Relaxed surfaces of Cr5AsB2 (I4/mcm)

Miller indices refer to the conventional cell with roughly a = 5.7 Å, c = 10.6 Å. A slab's termination, or an adsorbate's site, needn't be the most stable one. Unless it was free, the lattice is the bulk crystal's, which may come from another functional.

A (001) slab (4 As, 8 B and 20 Cr atoms, net moment 4.5 μB), relaxed in r2SCAN with the first 16 atoms held:
32
Lattice="5.7302 0 0 0 5.7302 0 0 0 23.6937" pbc="T T F"
Cr 0 0 9.808
B 2.196 0.669 9.808
B 5.062 2.196 9.808
Cr 2.865 2.865 9.808
B 0.669 3.534 9.808
B 3.534 5.062 9.808
Cr 3.831 0.966 11.217
Cr 0.966 1.899 11.217
Cr 4.764 3.831 11.217
Cr 1.899 4.764 11.217
As 0 0 12.476
As 2.865 2.865 12.476
Cr 1.899 0.966 13.735
Cr 4.764 1.899 13.735
Cr 0.966 3.831 13.735
Cr 3.831 4.764 13.735
As 0 0 7.132
As 2.865 2.865 7.132
Cr 3.886 1.021 8.42
Cr 1.021 1.844 8.42
Cr 4.709 3.886 8.42
Cr 1.844 4.709 8.42
Cr 0 0 15.185
B 3.509 0.644 15.211
B 0.644 2.221 15.211
Cr 2.865 2.865 15.185
B 5.086 3.509 15.211
B 2.221 5.086 15.211
Cr 1.827 1.038 16.649
Cr 4.693 1.827 16.649
Cr 1.038 3.903 16.649
Cr 3.903 4.693 16.649

A (001) slab (8 As, 16 B and 40 Cr atoms), relaxed in r2SCAN:
64
Lattice="8.1037 0 0 0 8.1037 0 0 0 24.9525" pbc="T T F"
As 0 0 7.107
As 4.052 0 7.107
Cr 2.026 3.489 8.331
Cr 6.078 4.615 8.331
Cr 2.026 0.569 8.408
Cr 4.624 2.048 8.383
Cr 7.532 2.048 8.383
Cr 0.572 6.056 8.383
Cr 3.48 6.056 8.383
Cr 6.078 7.535 8.408
Cr 0 0 9.807
Cr 4.052 0 9.807
B 6.078 1.11 9.785
B 1.109 2.033 9.781
B 2.943 2.033 9.781
B 6.078 2.952 9.782
Cr 0 4.052 9.806
Cr 4.052 4.052 9.806
B 2.026 5.152 9.782
B 5.161 6.07 9.781
B 6.995 6.07 9.781
B 2.026 6.994 9.785
Cr 2.026 0.654 11.211
Cr 4.716 2.024 11.233
Cr 7.44 2.024 11.233
Cr 0.664 6.079 11.233
Cr 3.388 6.079 11.233
Cr 6.078 7.45 11.211
Cr 2.026 3.373 11.266
Cr 6.078 4.731 11.266
As 0 0 12.454
As 4.052 0 12.454
As 0 4.052 12.498
As 4.052 4.052 12.498
Cr 6.078 0.679 13.686
Cr 0.664 2.027 13.72
Cr 3.388 2.027 13.72
Cr 6.078 3.398 13.742
Cr 2.026 4.706 13.742
Cr 4.716 6.076 13.72
Cr 7.44 6.076 13.72
Cr 2.026 7.425 13.686
Cr 0 0 15.146
Cr 4.052 0 15.146
Cr 0 4.052 15.146
Cr 4.052 4.052 15.146
B 2.026 1.1 15.171
B 5.161 2.018 15.171
B 6.995 2.018 15.171
B 2.026 2.942 15.167
B 6.078 5.161 15.167
B 1.109 6.085 15.171
B 2.943 6.085 15.171
B 6.078 7.003 15.171
Cr 6.078 3.483 16.544
Cr 2.026 4.621 16.544
Cr 6.078 0.563 16.622
Cr 0.572 2.004 16.57
Cr 3.48 2.004 16.57
Cr 4.624 6.1 16.57
Cr 7.532 6.1 16.57
Cr 2.026 7.541 16.622
As 0 4.052 17.845
As 4.052 4.052 17.845
